Relaxed structures: Pm-3n Nb3Sn(110) on F-43m ZnS(110)

1 cell of Nb3Sn(110) on 2 of ZnS(110), with [001] along [001]; the film is strained by +1.5% and +1.5% in the plane and −1.4% along its normal. The learned potential PET-MAD placed the film on the substrate, for up to three pairs of terminations. DFT then relaxed up to 6 Å on each side of the interface, with the rest of the substrate held and the rest of the film rigid, and the same atoms of each slab alone.

The interface (24 Nb, 20 S, 8 Sn and 20 Zn atoms), relaxed in r2SCAN+rVV10:
72
Lattice="0 5.3705 0 -7.595 0 0 0 0 46.08" pbc="T T F"
S -3.799 4.121 6.944
S -0.002 4.121 6.944
Zn -5.699 3.067 7.509
Zn -1.902 3.067 7.509
Zn -7.593 5.366 8.884
Zn -3.796 5.366 8.884
S -5.695 1.343 8.985
S -1.898 1.343 8.985
S -7.594 4.047 10.842
S -3.796 4.047 10.842
Zn -5.695 2.696 10.892
Zn -1.898 2.696 10.892
Zn -3.798 0 12.762
Zn 0 0 12.762
S -5.696 1.343 12.762
S -1.899 1.343 12.762
Zn -5.696 2.685 14.661
Zn -1.899 2.685 14.661
S -3.798 4.028 14.661
S 0 4.028 14.661
Zn -3.798 0 16.56
Zn 0 0 16.56
S -5.696 1.343 16.56
S -1.899 1.343 16.56
Zn -5.696 2.685 18.459
Zn -1.899 2.685 18.459
S -3.798 4.028 18.459
S 0 4.028 18.459
S -5.84 1.242 20.238
Zn -3.828 0.089 20.289
Zn -0.208 5.342 20.383
S -1.986 1.446 20.482
Zn -5.829 2.566 22.034
S -4.069 4.107 22.121
S -0.138 3.988 22.304
Zn -2.176 2.583 22.681
Zn -5.929 4.635 23.706
S -4.946 1.597 24.073
Zn -3.5 4.277 24.518
S -0.287 1.468 24.812
Nb -0.759 4.152 25.058
Nb -2.779 1.593 25.2
Nb -5.705 0.287 26.133
Nb -5.691 2.982 26.096
Nb -2.741 4.279 26.983
Nb -0.953 1.612 27.165
Sn -3.779 1.607 27.947
Sn -7.586 4.292 27.977
Nb -6.59 1.615 28.847
Nb -4.713 4.289 28.791
Nb -1.886 0.266 29.797
Nb -1.891 2.976 29.802
Nb -4.755 1.63 30.73
Nb -6.635 4.313 30.73
Sn 0 1.63 31.633
Sn -3.797 4.314 31.635
Nb -2.837 1.63 32.538
Nb -0.958 4.315 32.537
Nb -5.698 0.289 33.479
Nb -5.698 2.975 33.478
Nb -0.952 1.631 34.451
Nb -2.849 4.315 34.451
Sn -3.786 1.629 35.291
Sn -0.015 4.315 35.291
Nb -6.565 1.631 36.244
Nb -4.833 4.316 36.24
Nb -1.901 0.293 37.141
Nb -1.899 2.975 37.142
Nb -4.663 1.633 38.07
Nb -6.728 4.322 38.069
Sn -7.558 1.636 38.964
Sn -3.84 4.317 38.963

The strained slab of Pm-3n Nb3Sn(110) alone (24 Nb and 8 Sn atoms), relaxed in r2SCAN+rVV10:
32
Lattice="0 5.3705 0 -7.595 0 0 0 0 26.88" pbc="T T F"
Nb -3.436 1.791 6.608
Nb -1.144 4.473 6.608
Nb -6.087 0.454 7.571
Nb -6.088 3.139 7.571
Nb -1.414 1.796 8.092
Nb -3.166 4.48 8.093
Sn -4.125 1.795 9.315
Sn -0.454 4.481 9.315
Nb -7.014 1.795 10.068
Nb -5.159 4.48 10.068
Nb -2.29 0.453 11.122
Nb -2.29 3.139 11.122
Nb -5.146 1.797 12.005
Nb -7.026 4.48 12.005
Sn -0.392 1.797 12.907
Sn -4.189 4.482 12.91
Nb -3.229 1.797 13.813
Nb -1.349 4.483 13.812
Nb -6.09 0.457 14.754
Nb -6.089 3.142 14.753
Nb -1.344 1.798 15.726
Nb -3.241 4.482 15.726
Sn -4.178 1.797 16.566
Sn -0.407 4.482 16.566
Nb -6.956 1.798 17.519
Nb -5.224 4.483 17.515
Nb -2.293 0.46 18.416
Nb -2.291 3.143 18.417
Nb -5.055 1.8 19.345
Nb -7.12 4.489 19.344
Sn -0.355 1.803 20.24
Sn -4.232 4.484 20.238

The interface (24 Nb, 20 S, 8 Sn and 20 Zn atoms), relaxed in r2SCAN+rVV10:
72
Lattice="0 5.3705 0 -7.595 0 0 0 0 46.08" pbc="T T F"
S -3.799 4.121 6.668
S -0.002 4.121 6.668
Zn -5.699 3.067 7.233
Zn -1.902 3.067 7.233
Zn -7.593 5.366 8.608
Zn -3.796 5.366 8.608
S -5.695 1.343 8.71
S -1.898 1.343 8.71
Zn -5.695 2.696 10.616
Zn -1.898 2.696 10.616
S -7.594 4.047 10.567
S -3.796 4.047 10.567
Zn -3.798 0 12.486
Zn 0 0 12.486
S -5.696 1.343 12.486
S -1.899 1.343 12.486
Zn -5.696 2.685 14.385
Zn -1.899 2.685 14.385
S -3.798 4.028 14.385
S 0 4.028 14.385
Zn -3.798 0 16.284
Zn 0 0 16.284
S -5.696 1.343 16.284
S -1.899 1.343 16.284
Zn -5.696 2.685 18.183
Zn -1.899 2.685 18.183
S -3.798 4.028 18.183
S 0 4.028 18.183
Zn -3.778 0.025 20.065
S -5.694 1.333 20.054
S -1.877 1.329 20.077
Zn -7.59 5.326 20.134
Zn -5.766 2.805 21.833
Zn -1.835 2.714 21.908
S -3.759 4.039 21.963
S -0.038 4.1 22.087
S -6.12 1.203 23.596
S -1.788 1.462 24.04
Zn -3.283 4.923 24.077
Zn -0.691 4.772 24.855
Sn -4.747 2.71 25.016
Nb -7.558 2.183 25.563
Nb -5.528 5.309 25.703
Nb -2.77 1.105 26.461
Nb -2.741 3.846 26.696
Nb -7.478 5.115 27.431
Nb -5.688 2.433 27.601
Sn -0.87 2.412 28.412
Sn -4.682 5.138 28.462
Nb -3.69 2.447 29.299
Nb -1.815 5.115 29.277
Nb -6.581 1.112 30.273
Nb -6.601 3.804 30.284
Nb -1.851 2.465 31.192
Nb -3.731 5.148 31.193
Sn -4.692 2.465 32.095
Sn -0.893 5.15 32.098
Nb -7.528 2.465 33.001
Nb -5.649 5.151 33
Nb -2.794 1.125 33.941
Nb -2.794 3.81 33.941
Nb -5.622 2.467 34.945
Nb -7.522 5.149 34.929
Sn -0.903 2.464 35.716
Sn -4.692 5.151 35.72
Nb -1.934 5.151 36.719
Nb -3.666 2.466 36.874
Nb -6.619 1.127 37.537
Nb -6.616 3.813 37.534
Nb -3.763 5.165 38.425
Nb -1.651 2.464 38.48
Sn -0.912 5.149 39.437

The strained slab of Pm-3n Nb3Sn(110) alone (24 Nb and 8 Sn atoms), relaxed in r2SCAN+rVV10:
32
Lattice="0 5.3705 0 -7.595 0 0 0 0 28" pbc="T T F"
Sn -4.599 2.462 6.663
Nb -5.303 5.147 7.597
Nb -7.459 2.463 7.675
Nb -2.756 1.112 8.565
Nb -2.759 3.83 8.563
Nb -7.423 5.159 9.224
Nb -5.678 2.474 9.373
Sn -0.844 2.473 10.366
Sn -4.687 5.157 10.368
Nb -3.694 2.471 11.176
Nb -1.806 5.157 11.168
Nb -6.563 1.125 12.183
Nb -6.563 3.821 12.182
Nb -1.821 2.474 13.09
Nb -3.701 5.157 13.09
Sn -4.661 2.474 13.992
Sn -0.863 5.159 13.995
Nb -7.498 2.474 14.898
Nb -5.618 5.16 14.897
Nb -2.764 1.134 15.838
Nb -2.764 3.819 15.838
Nb -5.591 2.476 16.842
Nb -7.492 5.159 16.826
Sn -0.873 2.474 17.613
Sn -4.661 5.161 17.617
Nb -1.903 5.161 18.616
Nb -3.636 2.475 18.771
Nb -6.589 1.136 19.435
Nb -6.585 3.822 19.431
Nb -3.732 5.174 20.322
Nb -1.621 2.473 20.377
Sn -0.882 5.158 21.334
